Relaxed surfaces of LuPSe (Pnma)

Miller indices refer to the conventional cell with roughly a = 16.9 Å, b = 3.7 Å, c = 3.8 Å. A slab's termination, or an adsorbate's site, needn't be the most stable one. Unless it was free, the lattice is the bulk crystal's, which may come from another functional.

A (100) slab (4 Lu, 4 P and 4 Se atoms), relaxed in r2SCAN:
12
Lattice="3.7083 0 0 0 3.7917 0 0 0 30.2009" pbc="T T F"
Se 0.927 2.756 7.508
Lu 2.781 0.85 8.537
P 2.781 2.609 10.765
P 0.927 1.172 10.872
Lu 0.927 2.948 13.113
Se 2.781 1.04 14.025
Se 0.927 2.936 16.176
Lu 2.781 1.052 17.088
P 2.781 3.068 19.329
P 0.927 0.713 19.436
Lu 0.927 2.746 21.663
Se 2.781 0.86 22.693

A (211) slab (20 Lu, 20 P and 20 Se atoms), relaxed in r2SCAN:
60
Lattice="5.3036 0 0 -0.118 17.9149 0 0 0 26.7005" pbc="T T F"
Se 4.153 2.144 7.587
Se 1.436 11.166 7.636
Lu 1.503 1.523 7.942
Lu 4.09 10.449 8.016
Se 1.493 4.341 8.319
P 0.353 7.77 8.505
P 2.571 7.785 8.51
Se 4.081 13.252 8.466
P 0.309 16.644 8.534
P 2.501 16.652 8.534
Lu 4.142 5.135 8.764
Lu 1.427 14.052 8.829
Lu 4.159 0.667 10.189
Lu 1.444 9.645 10.291
Se 1.504 1.555 10.56
P -0.031 7.004 10.619
P 2.968 6.999 10.613
Se 4.095 10.464 10.65
P -0.089 16.025 10.718
P 2.9 16.016 10.719
Se 4.146 3.572 11.017
Se 1.434 12.52 11.1
Lu 1.49 4.479 11.254
Lu 4.083 13.382 11.38
Lu 1.393 17.737 12.753
Lu 4.104 8.694 12.852
Se 4.16 0.721 13.004
Se 1.449 9.617 13.078
P 0.397 6.208 13.35
P 2.504 15.174 13.347
P 2.55 6.214 13.351
P 0.324 15.163 13.354
Se 1.497 2.805 13.623
Se 4.091 11.701 13.697
Lu 4.146 3.728 13.849
Lu 1.436 12.6 13.948
Lu 4.049 16.955 15.321
Lu 1.457 7.943 15.446
Se 1.395 17.817 15.601
Se 4.105 8.85 15.684
P -0.071 14.321 15.982
P 2.918 14.313 15.982
Se 4.156 1.958 16.05
P -0.021 5.424 16.088
P 2.978 5.418 16.082
Se 1.442 10.867 16.141
Lu 1.503 2.778 16.409
Lu 4.091 11.755 16.512
Lu 4.109 7.288 17.937
Lu 1.402 16.285 17.872
P 0.376 4.637 18.19
P 2.594 4.652 18.195
P 0.328 13.685 18.166
P 2.52 13.693 18.167
Se 4.051 17.085 18.234
Se 1.454 8.081 18.382
Lu 4.161 1.973 18.685
Lu 1.444 10.899 18.758
Se 1.511 1.256 19.064
Se 4.097 10.278 19.114

A (111) slab (16 Lu, 16 P and 16 Se atoms), relaxed in r2SCAN with the first 18 atoms held:
48
Lattice="5.3036 0 0 2.5928 17.3164 0 0 0 25.3941" pbc="T T F"
Se 4.021 4.49 10.825
Lu 1.361 5.393 10.957
P 2.58 16.377 11.24
P 5.552 16.226 11.534
Lu 4.178 9.894 11.817
Se 6.822 10.797 11.95
Se 4.171 12.923 12.279
Lu 6.83 13.823 12.426
P 2.639 7.413 12.534
P 5.611 7.468 12.86
Lu 1.42 1.058 12.968
Se 4.08 1.958 13.115
Se 1.428 4.084 13.444
Lu 4.072 4.987 13.577
P 5.291 15.971 13.86
P 2.96 15.82 14.154
Lu 1.585 9.488 14.437
Se 4.23 10.391 14.57
Se 4.039 2.785 7.641
Lu 1.396 1.95 7.958
Se 1.384 5.165 8.004
P 5.087 8.529 7.975
Lu 4.028 5.691 8.437
Se 4.092 10.631 8.514
P 4.98 16.847 8.568
P 2.796 16.703 8.945
Lu 6.763 10.335 9.316
Se 6.832 13.222 9.44
Lu 4.165 14.482 9.796
P 5.119 7.841 10.059
Lu 3.99 1.408 10.282
P 2.85 7.865 10.321
Se 1.363 2.449 10.547
Se 6.888 12.432 14.847
P 5.4 7.016 15.074
Lu 4.261 13.473 15.112
P 3.131 7.04 15.335
Lu 4.086 0.399 15.598
Se 1.418 1.66 15.954
Lu 1.488 4.546 16.078
P 2.744 15.494 16.449
P 5.864 15.351 16.826
Se 4.158 4.25 16.88
Lu 4.223 9.19 16.957
P 3.164 6.352 17.419
Se 1.563 9.716 17.39
Lu 6.854 12.931 17.436
Se 4.211 12.096 17.753

A (212) slab (28 Lu, 28 P and 28 Se atoms), relaxed in r2SCAN with the first 36 atoms held:
84
Lattice="8.3296 0 0 -1.726 17.4421 0 0 0 28.2602" pbc="T T F"
Lu 3.036 13.787 11.718
Lu 5.549 9.723 11.776
P 3.744 7.32 11.854
Se 2.147 4.045 12.177
P -1.08 15.964 12.246
Se 5.545 12.73 12.36
Se 4.661 1.771 12.588
P 1.23 15.98 12.702
Se -0.271 10.456 12.771
P 6.462 7.182 13.094
Lu 7.17 0.715 13.23
Lu 4.656 4.779 13.172
Lu 2.248 9.396 13.432
Lu -0.266 13.46 13.374
P 0.442 6.993 13.51
Se 7.175 3.719 13.833
P 3.948 15.637 13.902
Se 2.243 12.404 14.016
Se 1.36 1.444 14.244
Se 4.757 10.129 14.427
P 6.258 15.653 14.358
P 3.16 6.855 14.75
Lu 1.355 4.452 14.828
Lu 3.869 0.388 14.887
Lu 4.762 13.133 15.03
Lu 7.276 9.069 15.088
P 5.47 6.667 15.166
Se 3.874 3.392 15.489
P 0.646 15.31 15.558
Se -1.059 12.077 15.672
Se 6.387 1.118 15.901
P 2.956 15.326 16.015
Se 1.455 9.803 16.083
P -0.142 6.528 16.406
Lu 0.567 0.061 16.543
Lu 6.383 4.125 16.484
Se 6.344 2.892 7.469
Lu 6.457 5.553 8.402
Lu 0.378 1.934 8.466
P -0.792 8.507 8.478
Se 0.669 4.994 8.693
Se 6.504 10.544 8.98
P 5.279 16.62 9.033
Se 2.985 2.423 9.085
P -0.832 16.778 9.15
P 4.638 7.706 9.811
Lu 5.452 1.454 9.871
Lu 2.996 5.285 10.022
Lu 6.552 14.461 10.171
P 6.839 7.544 10.33
Lu 0.577 10.202 10.257
Se 0.533 13.082 10.522
Se 5.505 4.278 10.556
P 2.258 16.229 10.629
Se 7.972 2.175 10.988
Se 3.116 10.844 10.955
P 4.484 16.333 11.19
Lu 2.147 0.981 11.494
Lu -0.332 5.143 11.54
P 1.443 7.52 11.458
Lu 3.935 8.705 16.721
P 2.16 6.328 16.802
Lu 1.455 12.867 16.766
P 5.722 14.958 17.07
Se 0.486 3.004 17.305
Se 3.96 11.673 17.273
P -0.381 15.061 17.631
Se 3.069 0.766 17.738
Se 6.427 9.57 17.704
P 5.093 6.304 17.931
Lu 3.025 3.646 18.003
Lu 3.654 16.829 18.089
Lu 0.607 8.563 18.238
P 7.294 6.142 18.45
Lu 6.48 12.394 18.389
P 2.709 14.513 19.11
Se 0.617 11.425 19.175
P 4.927 14.671 19.227
Se 5.428 3.304 19.28
Se 2.933 8.854 19.567
P 4.394 5.341 19.783
Lu 3.224 11.914 19.794
Lu 5.475 8.295 19.858
Se 5.588 10.956 20.791
